Relaxed point defects in ZnSnAs2 (I-42d)

Each is one defect in a periodic cell, named by the atoms that it adds and removes. Nearby atoms may have rearranged, and its site needn't be the most stable one. Unless it was free, the lattice is the bulk crystal's, which may come from another functional.

One As vacancy (As23Sn12Zn12, charge -3), loosely relaxed in r2SCAN+rVV10:
47
Lattice="2.9191 -8.7572 -5.859 2.9191 8.7572 -5.859 8.7572 -2.9191 5.859" pbc="T T T"
Zn 5.857 -2.891 -8.751
Zn 5.805 3.008 -8.622
As 4.421 -4.282 -7.355
As 7.379 -1.548 -7.389
As 4.403 1.512 -7.314
Zn 2.955 -2.954 -5.92
Zn 8.757 -2.917 -5.88
Sn 5.896 -0.095 -5.862
Zn 2.962 2.94 -5.873
Sn 5.495 -6.097 -5.68
Zn 3.318 -8.586 -5.575
As 7.383 -4.444 -4.535
As 13.352 -4.335 -4.441
As 4.239 -1.486 -4.392
As 10.128 -1.449 -4.432
As 7.446 1.464 -4.413
As 4.288 4.408 -4.41
Sn 5.095 -8.345 -3.366
Sn 5.903 -2.972 -3.004
Sn 11.679 -2.962 -2.977
Zn 8.769 -0.014 -2.95
Zn 8.615 -5.881 -2.944
Zn 2.958 0.005 -2.906
Sn 5.826 2.904 -2.916
As 7.178 -7.371 -1.632
As 10.188 -4.562 -1.513
As 7.274 -1.331 -1.469
As 10.238 1.336 -1.483
As 7.327 4.508 -1.478
As 10.4 -10.463 -1.352
As 4.494 -4.53 -1.423
As 1.492 -1.3 -1.4
As 4.335 1.377 -1.422
Sn 8.806 -8.744 -0.128
Zn 6.013 -5.943 -0.052
Sn 3.03 -2.865 0.029
Sn 8.775 -2.929 -0.027
Zn 5.743 -0.045 0.001
Sn 8.773 2.917 0.035
As 7.125 1.419 1.446
As 10.408 -7.335 1.466
As 7.164 -4.369 1.472
As 10.373 -1.456 1.451
As 4.319 -1.249 1.614
Sn 8.832 -5.813 2.943
Sn 8.743 -0.003 2.937
Zn 5.845 -2.807 2.962

One As vacancy (As23Sn12Zn12, charge -1), relaxed in r2SCAN+rVV10:
47
Lattice="2.9191 -8.7572 -5.859 2.9191 8.7572 -5.859 8.7572 -2.9191 5.859" pbc="T T T"
Zn 5.928 -2.901 -8.74
Zn 5.688 3.111 -8.563
As 4.469 -4.234 -7.339
As 7.407 -1.607 -7.3
As 4.41 1.519 -7.294
Zn 2.988 -2.918 -5.939
Sn 11.633 -0.012 -5.879
Zn 2.962 2.918 -5.856
Zn 8.723 -3.039 -5.835
Sn 5.906 -0.089 -5.846
Sn 5.466 -6.117 -5.701
As 7.318 -4.521 -4.476
As 13.319 -4.385 -4.374
As 4.246 -1.479 -4.386
As 10.058 -1.502 -4.403
As 7.452 1.466 -4.404
As 4.283 4.385 -4.396
Sn 5.463 -8.473 -3.074
Zn 8.718 -5.82 -2.952
Sn 5.902 -2.948 -2.987
Sn 11.676 -2.927 -2.946
Zn 8.763 -0.003 -2.941
Zn 3.022 0.063 -2.93
Sn 5.846 2.903 -2.905
As 10.245 -10.276 -1.507
As 7.295 -7.22 -1.53
As 10.211 -4.526 -1.481
As 1.564 -1.324 -1.48
As 7.289 -1.319 -1.467
As 10.272 1.318 -1.491
As 7.339 4.524 -1.478
As 4.463 -4.498 -1.432
As 4.36 1.393 -1.405
Zn 11.502 5.644 -0.239
Zn 5.945 -5.889 -0.013
Sn 8.78 -2.899 -0.017
Zn 5.79 -0.019 -0.016
Sn 8.789 2.906 -0.025
Sn 3.005 -2.891 0.063
As 10.401 -7.317 1.408
As 7.159 1.471 1.431
As 7.18 -4.35 1.469
As 10.374 -1.448 1.47
As 4.424 -1.316 1.564
Sn 8.814 -5.821 2.91
Zn 5.822 -2.851 2.9
Sn 8.813 0.098 2.903

One As vacancy (As23Sn12Zn12, charge -2, atomic moments summing to 0.5 μB), relaxed in r2SCAN+rVV10:
47
Lattice="2.9191 -8.7572 -5.859 2.9191 8.7572 -5.859 8.7572 -2.9191 5.859" pbc="T T T"
Zn 5.865 -2.887 -8.755
Zn 5.639 3.119 -8.584
As 4.433 -4.279 -7.368
As 7.382 -1.606 -7.33
As 4.384 1.517 -7.294
Zn 2.971 -2.948 -5.952
Sn 5.903 -0.083 -5.86
Zn 8.737 -2.996 -5.843
Zn 2.947 2.933 -5.849
Zn 3.259 -8.577 -5.666
Sn 5.435 -6.154 -5.727
As 7.315 -4.512 -4.523
As 13.386 -4.299 -4.424
As 4.235 -1.485 -4.413
As 10.08 -1.486 -4.405
As 7.445 1.467 -4.4
As 4.284 4.406 -4.399
Sn 5.325 -8.518 -3.251
Zn 8.652 -5.855 -2.963
Sn 5.888 -2.968 -3.015
Sn 11.684 -2.955 -2.966
Zn 2.992 0.024 -2.927
Zn 8.767 -0.005 -2.937
Sn 5.836 2.914 -2.904
As 7.208 -7.298 -1.605
As 10.192 -4.554 -1.512
As 4.458 -4.532 -1.459
As 7.279 -1.339 -1.482
As 10.256 1.34 -1.479
As 7.34 4.518 -1.467
As 10.358 -10.401 -1.379
As 1.542 -1.287 -1.409
As 4.349 1.377 -1.423
Sn 8.731 -8.782 -0.093
Zn 5.959 -5.916 -0.035
Sn 3.03 -2.893 0.037
Sn 8.779 -2.919 -0.029
Zn 5.787 -0.024 -0.023
Sn 8.811 2.941 0.022
As 10.353 -7.299 1.408
As 7.145 1.459 1.43
As 7.169 -4.359 1.463
As 10.362 -1.455 1.465
As 4.429 -1.323 1.573
Sn 8.818 -5.784 2.949
Sn 8.744 0.032 2.919
Zn 5.866 -2.845 2.955

One Zn vacancy (As24Sn12Zn11, charge -2), relaxed in r2SCAN+rVV10:
47
Lattice="2.9191 -8.7572 -5.859 2.9191 8.7572 -5.859 8.7572 -2.9191 5.859" pbc="T T T"
Zn 5.779 -2.838 -8.883
As 4.386 -4.233 -7.373
As 7.292 -1.592 -7.349
As 4.379 1.592 -7.346
Zn 2.926 -2.955 -5.869
Zn 8.759 -2.919 -5.878
Sn 5.823 -0.011 -5.866
Zn 2.926 2.92 -5.864
Sn 5.754 -5.871 -5.835
As 4.106 -7.504 -4.596
As 13.395 -4.183 -4.553
As 7.411 -4.389 -4.416
As 4.211 -1.461 -4.375
As 10.088 -1.473 -4.387
As 7.421 1.457 -4.385
As 4.258 4.398 -4.404
Sn 5.793 -8.704 -2.991
Zn 2.992 -5.94 -3.03
Sn 11.712 -2.976 -2.964
Zn 8.744 -5.842 -2.932
Sn 5.834 -2.93 -2.937
Zn 8.77 -0.005 -2.927
Sn 5.831 2.933 -2.915
Zn 2.831 -0.068 -2.845
As 7.291 -7.179 -1.46
As 4.38 -4.55 -1.486
As 10.21 -4.517 -1.457
As 7.289 -1.325 -1.458
As 4.348 1.334 -1.464
As 10.222 1.34 -1.464
As 7.327 4.516 -1.46
As 10.405 -10.451 -1.281
As 1.321 -1.244 -1.287
Sn 8.785 -8.816 -0.053
Zn 5.858 -5.83 0.018
Sn 2.926 -2.886 -0.047
Sn 8.76 -2.914 0.018
Zn 5.811 0.008 0.006
Sn 8.825 2.967 0.054
As 10.348 -7.334 1.459
As 7.185 -4.384 1.508
As 4.534 -1.475 1.507
As 10.351 -1.451 1.495
As 7.168 1.473 1.451
Sn 8.842 -5.818 2.968
Zn 5.944 -2.848 3.024
Sn 8.694 -0.027 2.965

One Zn vacancy (As24Sn12Zn11, charge -1, atomic moments summing to 0.6 μB), loosely relaxed in r2SCAN+rVV10:
47
Lattice="2.9191 -8.7572 -5.859 2.9191 8.7572 -5.859 8.7572 -2.9191 5.859" pbc="T T T"
Zn 5.773 -2.817 -8.875
As 4.392 -4.23 -7.37
As 7.288 -1.591 -7.343
As 4.379 1.583 -7.344
Zn 8.756 -2.921 -5.877
Sn 5.822 -0.013 -5.858
Sn 11.694 -0.047 -5.88
Zn 2.926 2.922 -5.866
Sn 5.759 -5.869 -5.833
Zn 8.768 2.919 -5.831
As 4.098 -7.532 -4.628
As 13.394 -4.172 -4.565
As 7.41 -4.391 -4.411
As 4.214 -1.479 -4.377
As 10.083 -1.481 -4.386
As 7.416 1.456 -4.384
As 4.243 4.387 -4.391
Sn 5.785 -8.699 -2.969
Zn 2.977 -5.955 -3.016
Sn 11.711 -2.975 -2.96
Zn 8.749 -5.839 -2.936
Sn 5.842 -2.931 -2.927
Zn 2.876 -0.012 -2.887
Zn 8.769 -0.007 -2.931
Sn 5.836 2.932 -2.909
As 7.295 -7.165 -1.461
As 4.368 -4.554 -1.494
As 10.212 -4.525 -1.461
As 7.297 -1.327 -1.458
As 4.36 1.338 -1.455
As 10.209 1.332 -1.458
As 7.321 4.509 -1.453
As 10.359 -10.442 -1.32
As 1.41 -1.256 -1.344
Zn 11.683 -5.875 -0.015
Sn 2.938 -2.908 0.016
Sn 8.764 -2.92 0.009
Zn 5.834 0.013 -0.002
Sn 8.821 2.967 0.061
As 10.358 -7.321 1.471
As 7.171 -4.381 1.494
As 4.541 -1.444 1.507
As 10.347 -1.444 1.48
As 7.168 1.472 1.459
Sn 8.803 -5.822 2.983
Zn 5.91 -2.874 3.012
Sn 8.708 -0.019 2.963

One Sn vacancy (As24Sn11Zn12, charge -4), loosely relaxed in r2SCAN+rVV10:
47
Lattice="2.9191 -8.7572 -5.859 2.9191 8.7572 -5.859 8.7572 -2.9191 5.859" pbc="T T T"
Zn 5.854 -0.004 -11.681
Zn 5.993 -2.83 -8.651
Sn 8.685 -0.118 -8.702
Zn 5.708 2.826 -8.651
As 4.384 -4.222 -7.298
As 7.102 -1.323 -7.078
As 4.577 1.34 -7.068
Zn 8.646 -2.839 -5.988
Zn 3.027 2.865 -5.983
Sn 5.849 -5.854 -5.853
Sn 5.835 5.797 -5.854
Sn 11.656 0.014 -5.847
Zn 8.667 2.775 -5.758
Zn 2.999 -2.794 -5.745
As 7.13 1.23 -4.663
As 4.517 -1.247 -4.629
As 7.419 -4.348 -4.39
As 10.055 -1.477 -4.409
As 4.219 4.375 -4.357
As 4.259 -7.299 -4.343
As 13.28 -4.368 -4.32
Zn 3.014 -0.139 -3.066
Zn 8.656 0.134 -3.098
Sn 5.7 -2.867 -3.018
Sn 5.939 2.838 -3.046
Zn 8.755 -5.821 -2.937
Sn 11.678 2.911 -2.93
Zn 8.747 5.819 -2.939
Sn 11.744 -2.775 -2.841
As 10.221 -10.348 -1.461
As 7.282 -7.171 -1.491
As 4.386 -4.548 -1.452
As 10.246 -4.508 -1.479
As 1.485 -1.318 -1.477
As 7.299 -1.341 -1.545
As 4.369 1.328 -1.518
As 10.185 1.308 -1.487
As 7.267 4.508 -1.461
Zn 5.845 -0.013 -0.068
Sn 8.746 -2.916 -0.038
Sn 8.781 2.957 0.008
As 7.153 -4.411 1.44
As 10.375 -1.468 1.444
As 7.172 1.446 1.449
As 10.385 -7.298 1.477
As 4.512 -1.45 1.453
Sn 8.795 -0.003 2.929

One Sn vacancy (As24Sn11Zn12, charge -3, atomic moments summing to 0.6 μB), loosely relaxed in r2SCAN+rVV10:
47
Lattice="2.9191 -8.7572 -5.859 2.9191 8.7572 -5.859 8.7572 -2.9191 5.859" pbc="T T T"
Zn 5.896 -2.867 -8.698
Sn 8.693 -0.065 -8.725
Zn 5.76 2.858 -8.684
As 4.359 -4.234 -7.293
As 7.117 -1.415 -7.16
As 4.6 1.377 -7.119
Sn 5.856 -5.846 -5.864
Zn 8.665 -2.853 -5.886
Zn 3.007 2.855 -5.924
Sn 5.836 5.806 -5.859
Zn 2.942 -8.763 -5.84
Zn 3.002 -2.792 -5.728
Zn 8.672 2.785 -5.743
As 7.127 1.249 -4.656
As 4.538 -1.253 -4.64
As 4.253 -7.287 -4.368
As 7.408 -4.358 -4.368
As 13.266 -4.371 -4.36
As 10.074 -1.449 -4.383
As 4.232 4.369 -4.36
Zn 3.029 -0.133 -3.071
Zn 8.648 0.134 -3.082
Sn 5.701 -2.86 -3.007
Sn 5.935 2.841 -3.024
Zn 8.767 -5.83 -2.928
Sn 11.743 -2.813 -2.852
Zn 8.747 5.824 -2.933
As 10.225 -10.352 -1.465
As 7.283 -7.16 -1.471
As 10.248 -4.513 -1.467
As 1.496 -1.313 -1.485
As 7.289 -1.333 -1.537
As 4.368 1.326 -1.518
As 10.198 1.297 -1.488
As 7.25 4.531 -1.458
As 4.4 -4.539 -1.44
Zn 5.834 -0.014 -0.061
Sn 8.753 -8.741 0.004
Sn 8.736 -2.919 -0.044
Sn 8.763 2.942 0
As 7.151 -4.405 1.45
As 10.367 -1.486 1.447
As 7.162 1.442 1.446
As 10.385 -7.295 1.482
As 4.503 -1.453 1.466
Sn 8.765 -5.84 2.932
Sn 8.788 -0.005 2.92

One interstitial As atom (As25Sn12Zn12, charge +1), loosely relaxed in r2SCAN+rVV10:
49
Lattice="2.9191 -8.7572 -5.859 2.9191 8.7572 -5.859 8.7572 -2.9191 5.859" pbc="T T T"
Zn 5.973 -3.083 -8.704
As 7.322 -1.599 -7.329
As 4.427 1.568 -7.338
As 4.419 -4.198 -7.233
Sn 6.025 -5.71 -5.91
Zn 8.823 -2.875 -5.894
Sn 5.876 0 -5.851
Zn 2.96 2.89 -5.9
Zn 2.931 -2.835 -5.824
Sn 5.904 5.832 -5.79
Zn 2.847 7.897 -5.716
As 10.169 -1.461 -4.455
As 7.534 -4.266 -4.368
As 4.259 -1.408 -4.353
As 7.517 1.428 -4.407
As 4.295 4.308 -4.408
As 4.527 -6.919 -4.206
As 13.07 -4.861 -4.215
Sn 11.756 -2.945 -2.996
Zn 8.845 -0.043 -2.966
Sn 5.923 2.885 -2.96
Sn 5.879 -8.79 -2.923
Zn 8.797 -5.778 -2.922
Sn 5.877 -2.867 -2.918
Zn 2.958 0.105 -2.917
Zn 8.826 5.771 -2.875
Zn 2.876 -5.651 -2.787
As 10.214 -10.129 -1.543
As 7.235 -7.043 -1.522
As 10.256 -4.467 -1.462
As 1.575 -1.34 -1.451
As 7.351 -1.287 -1.466
As 10.275 1.298 -1.503
As 7.329 4.498 -1.459
As 4.441 -4.445 -1.407
As 4.453 1.333 -1.447
Sn 8.646 2.736 -0.075
Sn 8.705 -8.57 -0.033
Zn 5.851 -5.798 0.027
Sn 8.787 -2.89 -0.003
Zn 5.834 -0.077 0.004
As 11.119 -10.317 0.752
As 10.361 -7.203 1.481
As 7.202 -4.344 1.471
As 4.589 -1.491 1.547
As 10.381 -1.423 1.464
As 7.067 1.407 1.478
Sn 8.783 -5.781 2.937
Sn 8.854 0.137 2.879

One interstitial As atom (As25Sn12Zn12, charge +3), loosely relaxed in r2SCAN+rVV10:
49
Lattice="2.9191 -8.7572 -5.859 2.9191 8.7572 -5.859 8.7572 -2.9191 5.859" pbc="T T T"
Zn 5.965 -2.781 -8.647
As 4.501 1.523 -7.445
As 4.351 -4.287 -7.346
As 7.386 -1.512 -7.249
Zn 3.036 2.765 -6.081
Zn 2.945 -8.75 -5.834
Sn 5.847 -5.842 -5.847
Zn 8.737 -2.915 -5.793
Sn 5.867 0.017 -5.813
Sn 11.635 0.037 -5.814
As 13.242 -4.431 -4.464
As 4.22 -7.273 -4.385
As 7.433 -4.397 -4.375
As 4.255 -1.476 -4.418
As 10.101 -1.476 -4.362
As 7.486 1.488 -4.369
As 4.361 4.392 -4.448
Zn 2.959 -5.753 -2.969
Zn 2.978 -0.017 -2.962
Zn 8.737 5.808 -2.953
Sn 5.856 -8.683 -2.931
Zn 8.74 -5.86 -2.92
Sn 11.664 -2.972 -2.918
Sn 5.828 -2.941 -2.935
Zn 8.698 -0.1 -2.939
Sn 5.818 2.801 -2.867
As 10.19 -4.523 -1.465
As 7.245 -1.333 -1.455
As 1.421 -1.243 -1.52
As 10.14 1.353 -1.497
As 7.156 4.587 -1.538
As 7.29 -7.125 -1.43
As 4.361 -4.499 -1.437
As 4.342 1.267 -1.415
As 10.082 -10.454 -1.34
Sn 2.965 -2.759 -0.111
Sn 8.574 2.983 -0.103
Zn 5.847 -5.787 0.006
Zn 11.658 -5.795 -0.02
Sn 8.736 -2.906 -0.039
Zn 5.837 -0.018 0.024
As 10.366 -7.276 1.45
As 10.602 1.423 1.427
As 7.173 -4.357 1.468
As 4.506 -1.438 1.507
As 10.345 -1.433 1.493
As 7.153 1.417 1.503
Sn 8.776 -5.818 2.908
Sn 8.609 -0.139 3.059

One interstitial As atom (As25Sn12Zn12, charge -1), loosely relaxed in r2SCAN+rVV10:
49
Lattice="2.9191 -8.7572 -5.859 2.9191 8.7572 -5.859 8.7572 -2.9191 5.859" pbc="T T T"
Zn 5.904 -2.858 -8.815
Sn 8.763 0.003 -8.766
As 4.462 -4.223 -7.381
As 7.33 -1.589 -7.285
As 4.29 1.793 -7.209
Zn 3.038 -2.838 -5.984
Zn 8.745 -2.981 -5.9
Sn 5.846 0.072 -5.916
Sn 5.818 -5.834 -5.83
Zn 14.569 -2.956 -5.827
Zn 8.721 2.931 -5.844
Sn 5.809 5.81 -5.838
Zn 2.84 2.863 -5.53
As 10.054 -1.521 -4.471
As 4.215 -7.307 -4.363
As 7.418 -4.367 -4.368
As 4.277 -1.41 -4.424
As 7.445 1.461 -4.377
As 4.339 4.33 -4.253
As 13.227 -4.202 -4.169
Zn 8.667 -0.083 -3.007
Zn 2.868 -5.794 -2.945
Zn 8.698 -5.812 -2.854
Sn 5.811 -2.893 -2.928
Zn 2.969 -0.039 -2.869
Zn 8.775 5.853 -2.886
Sn 11.633 -2.744 -2.811
Sn 5.955 2.9 -2.822
As 10.764 0.732 -2.223
As 4.359 -4.512 -1.47
As 10.202 -4.457 -1.454
As 1.454 -1.338 -1.472
As 7.268 -1.296 -1.453
As 10.219 -10.353 -1.423
As 7.269 -7.156 -1.406
As 4.384 1.336 -1.423
As 7.36 4.517 -1.393
As 10.85 2.208 -0.275
Sn 8.777 -8.741 0.026
Sn 8.704 -2.91 0.007
Zn 5.791 -0.022 0.031
Sn 8.605 3.059 0.327
As 10.535 -7.253 1.281
As 7.117 -4.362 1.461
As 4.5 -1.487 1.5
As 10.262 -1.555 1.593
As 7.03 1.416 1.579
Sn 8.854 -5.853 2.725
Sn 8.73 0.024 2.984

One interstitial As atom (As25Sn12Zn12, charge -3), loosely relaxed in r2SCAN+rVV10:
49
Lattice="2.9191 -8.7572 -5.859 2.9191 8.7572 -5.859 8.7572 -2.9191 5.859" pbc="T T T"
Zn 6.018 -2.61 -8.704
As 4.558 1.579 -7.4
As 7.594 -1.478 -7.289
As 4.588 -3.802 -7.104
Zn 3.021 2.764 -5.984
Sn 5.936 -5.657 -5.892
Zn 8.979 -3.002 -5.911
Sn 5.929 -0.019 -5.876
Zn 2.871 -2.786 -5.76
Zn 8.736 2.953 -5.83
Sn 5.841 5.853 -5.734
As 4.362 -7.185 -4.443
As 13.405 -4.206 -4.379
As 10.078 -1.406 -4.357
As 4.192 -1.291 -4.377
As 7.381 1.531 -4.375
As 4.068 4.385 -4.36
As 7.539 -4.31 -4.342
Sn 5.77 -2.897 -3.065
Sn 6.009 -8.627 -2.986
Zn 3.028 -5.763 -2.964
Zn 2.684 0.07 -3.024
Zn 8.793 -5.877 -2.945
Sn 11.725 -2.866 -2.939
Zn 8.694 0.052 -2.917
Sn 11.621 2.931 -2.879
Sn 5.786 3.017 -2.889
Zn 8.64 5.744 -2.718
As 10.314 -4.616 -1.609
As 7.224 -1.358 -1.562
As 4.162 1.389 -1.637
As 1.478 -1.338 -1.458
As 10.177 -10.36 -1.384
As 7.365 -7.073 -1.4
As 4.396 -4.439 -1.437
As 10.256 1.231 -1.443
As 7.442 4.223 -1.307
Zn 5.651 0.004 -0.32
Sn 8.683 -3.103 -0.231
Zn 0.117 0.122 -0.054
Sn 8.792 -8.742 0.032
Sn 9.191 2.417 0.664
As 6.728 1.791 0.986
As 10.308 -1.678 1.114
As 10.351 -7.236 1.507
As 7.119 -4.35 1.504
As 4.692 -1.423 1.469
Sn 7.781 -0.536 2.072
As 10.104 0.657 2.607

One interstitial As atom (As25Sn12Zn12, charge +2, atomic moments summing to 0.6 μB), relaxed in r2SCAN+rVV10:
49
Lattice="2.9191 -8.7572 -5.859 2.9191 8.7572 -5.859 8.7572 -2.9191 5.859" pbc="T T T"
Sn 8.793 -0.046 -8.756
Zn 5.985 -3.031 -8.737
As 4.41 -4.171 -7.279
As 7.317 -1.595 -7.305
As 4.431 1.602 -7.309
Sn 5.991 -5.708 -5.94
Zn 8.812 -2.886 -5.88
Zn 2.965 2.918 -5.872
Zn 2.923 7.892 -5.858
Zn 2.947 -2.827 -5.838
Sn 5.88 0.018 -5.841
As 13.9 -1.631 -5.012
As 7.509 -4.298 -4.374
As 10.132 -1.455 -4.428
As 4.275 -1.416 -4.366
As 7.509 1.442 -4.391
As 4.312 4.336 -4.402
As 4.476 -6.99 -4.248
As 13.117 -4.703 -4.23
Zn 2.995 0.112 -2.952
Zn 8.801 -5.787 -2.934
Sn 5.891 -2.86 -2.922
Sn 11.701 -2.893 -2.916
Zn 8.815 -0.03 -2.943
Sn 5.911 2.89 -2.945
Zn 8.79 5.738 -2.89
Zn 2.904 -5.655 -2.79
As 10.186 -10.18 -1.513
As 7.224 -7.034 -1.533
As 1.643 -1.403 -1.539
As 10.275 1.292 -1.488
As 4.468 -4.451 -1.419
As 10.232 -4.483 -1.447
As 7.342 -1.285 -1.449
As 4.446 1.33 -1.44
As 7.315 4.492 -1.439
Sn 8.686 2.772 -0.062
Sn 8.654 -8.58 -0.039
Zn 5.852 -5.799 0.044
Sn 8.784 -2.883 0.007
Zn 5.858 -0.038 0.017
Sn 3.024 -2.937 0.067
As 10.378 -7.242 1.432
As 7.219 -4.359 1.477
As 4.6 -1.466 1.546
As 10.392 -1.427 1.462
As 7.122 1.42 1.5
Sn 8.789 -5.841 2.916
Sn 8.864 0.091 2.905

One interstitial As atom (As25Sn12Zn12, charge -2, atomic moments summing to 0.6 μB), loosely relaxed in r2SCAN+rVV10:
49
Lattice="2.9191 -8.7572 -5.859 2.9191 8.7572 -5.859 8.7572 -2.9191 5.859" pbc="T T T"
Zn 6.085 -2.585 -8.723
As 7.605 -1.449 -7.27
As 4.517 1.583 -7.34
As 4.658 -3.759 -7.075
Sn 5.934 -5.675 -5.878
Zn 8.977 -2.985 -5.909
Sn 5.923 -0.019 -5.857
Zn 2.984 2.795 -5.921
Zn 8.735 2.925 -5.852
Sn 5.859 5.862 -5.798
As 4.33 -7.184 -4.444
As 7.512 -4.279 -4.363
As 13.422 -4.181 -4.356
As 10.08 -1.403 -4.353
As 4.179 -1.318 -4.391
As 7.386 1.521 -4.366
As 4.148 4.424 -4.38
Zn 2.68 0.08 -3.053
Sn 5.984 -8.613 -2.991
Zn 8.782 -5.852 -3.01
Sn 5.759 -2.891 -3.046
Zn 2.975 -5.785 -2.949
Sn 11.722 -2.851 -2.925
Zn 8.698 0.05 -2.909
Sn 11.625 2.922 -2.9
Sn 5.8 3.012 -2.88
Zn 8.596 5.702 -2.772
As 10.307 -4.624 -1.627
As 7.224 -1.365 -1.558
As 4.158 1.383 -1.642
As 4.394 -4.463 -1.462
As 1.476 -1.338 -1.486
As 10.125 -10.434 -1.399
As 7.379 -7.066 -1.439
As 10.265 1.238 -1.444
As 7.431 4.209 -1.272
Sn 8.657 -3.142 -0.256
Zn 5.63 -0.026 -0.31
Zn 0.123 0.106 -0.071
Sn 8.775 -8.745 0.011
Zn 11.613 -5.735 0.073
Sn 9.246 2.444 0.662
As 6.801 1.699 1
As 10.181 -1.656 1.141
As 10.344 -7.258 1.485
As 7.105 -4.377 1.483
As 4.634 -1.427 1.465
Sn 7.918 -0.459 2.236
As 10.198 0.749 2.655

One interstitial Sn atom (As24Sn13Zn12, charge +4), loosely relaxed in r2SCAN+rVV10:
49
Lattice="2.9191 -8.7572 -5.859 2.9191 8.7572 -5.859 8.7572 -2.9191 5.859" pbc="T T T"
Sn 8.753 0.021 -8.763
Zn 5.904 -2.934 -8.676
As 4.346 -4.214 -7.334
As 7.251 -1.516 -7.289
As 4.399 1.645 -7.294
Zn 2.974 -8.629 -5.912
Zn 8.641 -2.9 -5.854
Zn 8.792 2.863 -5.869
Sn 5.802 -5.773 -5.834
Sn 5.781 0.006 -5.786
Sn 2.895 5.687 -5.795
As 13.164 -4.249 -4.457
As 4.262 -7.293 -4.381
As 7.412 -4.359 -4.377
As 10.141 -1.564 -4.44
As 7.501 1.4 -4.379
As 4.186 -1.497 -4.348
As 4.465 4.336 -4.243
Zn 2.915 -5.857 -2.956
Zn 8.693 -0.249 -3.04
Zn 2.991 0.114 -3.011
Zn 8.688 -5.823 -2.922
Sn 5.832 -2.927 -2.913
Zn 8.776 5.807 -2.923
Sn 5.928 2.659 -2.764
Sn 11.572 -2.868 -2.727
As 7.137 4.62 -1.558
As 10.23 -10.372 -1.52
As 4.442 -4.627 -1.507
As 10.038 1.404 -1.532
As 7.318 -7.193 -1.445
As 10.15 -4.565 -1.421
As 1.49 -1.495 -1.432
As 7.267 -1.325 -1.437
As 4.292 1.264 -1.339
Sn 8.778 -8.812 -0.043
Zn 11.666 -5.83 -0.009
Sn 8.73 -2.914 -0.012
Zn 11.643 -0.121 0.05
Zn 5.857 -0.002 0.022
Sn 8.466 3.057 -0.001
Sn 3.226 -2.993 0.056
As 10.39 -7.376 1.402
As 7.11 -4.357 1.417
As 10.269 -1.452 1.513
As 4.587 -1.401 1.549
As 7.082 1.479 1.496
Sn 8.734 -5.884 2.677
Sn 8.715 0.06 2.93

One interstitial Sn atom (As24Sn13Zn12, charge +2), loosely relaxed in r2SCAN+rVV10:
49
Lattice="2.9191 -8.7572 -5.859 2.9191 8.7572 -5.859 8.7572 -2.9191 5.859" pbc="T T T"
Zn 5.906 -0.018 -11.661
Zn 6.011 -2.785 -8.654
As 4.482 1.532 -7.434
As 4.363 -4.305 -7.291
As 7.382 -1.482 -7.241
Zn 3.033 2.784 -6.06
Sn 5.878 -5.862 -5.846
Zn 8.716 -2.886 -5.785
Sn 5.843 0.026 -5.82
Sn 11.631 0.026 -5.788
As 4.337 4.406 -4.469
As 4.257 -7.279 -4.375
As 7.459 -4.407 -4.375
As 13.221 -4.376 -4.435
As 4.268 -1.489 -4.407
As 7.458 1.48 -4.388
As 10.066 -1.458 -4.347
Zn 2.967 -5.779 -2.957
Sn 5.796 2.856 -2.952
Sn 5.884 -8.691 -2.921
Zn 8.801 -5.863 -2.937
Sn 5.86 -2.938 -2.937
Sn 11.649 -2.94 -2.921
Zn 2.964 -0.044 -2.947
Zn 8.694 -0.043 -2.936
As 7.082 4.664 -1.608
As 4.401 -4.509 -1.46
As 10.215 -4.529 -1.458
As 1.466 -1.288 -1.472
As 7.275 -1.332 -1.457
As 4.372 1.287 -1.464
As 10.143 1.369 -1.536
As 7.335 -7.125 -1.443
As 10.049 -10.53 -1.268
Sn 8.542 3.096 -0.217
Sn 3.001 -2.833 -0.062
Zn 5.854 -5.821 -0.003
Zn 11.677 -5.82 -0.006
Sn 8.728 -2.941 -0.029
Zn 5.863 0.015 -0.009
As 10.367 -7.281 1.471
As 7.158 -4.377 1.472
As 10.33 -1.514 1.484
As 4.536 -1.398 1.47
As 7.21 1.416 1.478
Sn 10.316 1.446 1.465
Sn 8.785 -5.807 2.92
Zn 5.809 -2.921 2.871
Sn 8.578 -0.246 3.139

One interstitial Sn atom (As24Sn13Zn12, charge +1, atomic moments summing to 0.6 μB), relaxed in r2SCAN+rVV10:
49
Lattice="2.9191 -8.7572 -5.859 2.9191 8.7572 -5.859 8.7572 -2.9191 5.859" pbc="T T T"
Zn 5.976 -2.816 -8.65
As 4.437 1.569 -7.405
As 4.345 -4.357 -7.293
As 7.353 -1.485 -7.244
Zn 2.937 -2.923 -5.882
Sn 5.884 -5.877 -5.849
Zn 8.725 -2.89 -5.81
Sn 5.829 0.047 -5.826
Sn 11.658 -0.02 -5.768
Zn 3.05 8.687 -5.751
As 4.284 4.44 -4.487
As 7.491 -4.429 -4.388
As 13.201 -4.393 -4.434
As 4.27 -1.493 -4.411
As 7.446 1.494 -4.389
As 4.279 -7.28 -4.343
As 10.035 -1.451 -4.333
Sn 5.882 -2.948 -2.962
Zn 2.964 -0.049 -2.956
Sn 5.768 2.905 -2.986
Sn 5.902 -8.707 -2.904
Zn 8.818 -5.896 -2.945
Zn 2.963 -5.786 -2.932
Sn 11.651 -2.931 -2.93
Zn 8.69 -0.009 -2.923
As 7.056 4.769 -1.728
As 4.428 -4.51 -1.46
As 10.231 -4.541 -1.47
As 1.511 -1.308 -1.458
As 7.286 -1.342 -1.462
As 4.387 1.297 -1.487
As 10.117 1.432 -1.533
As 7.369 -7.153 -1.426
As 10.042 -10.656 -1.16
Sn 8.45 3.179 -0.271
Zn 11.721 -0.084 -0.18
Zn 5.874 -5.838 -0.003
Sn 8.756 -2.949 -0.034
Sn 3.047 -2.841 -0.018
Zn 5.9 0.065 -0.041
As 10.387 -7.292 1.471
As 7.183 -4.379 1.463
As 10.325 -1.523 1.496
As 4.594 -1.331 1.452
As 7.26 1.416 1.479
Sn 10.183 1.468 1.488
Zn 5.853 -2.886 2.832
Sn 8.803 -5.813 2.925
Sn 8.498 -0.34 3.175
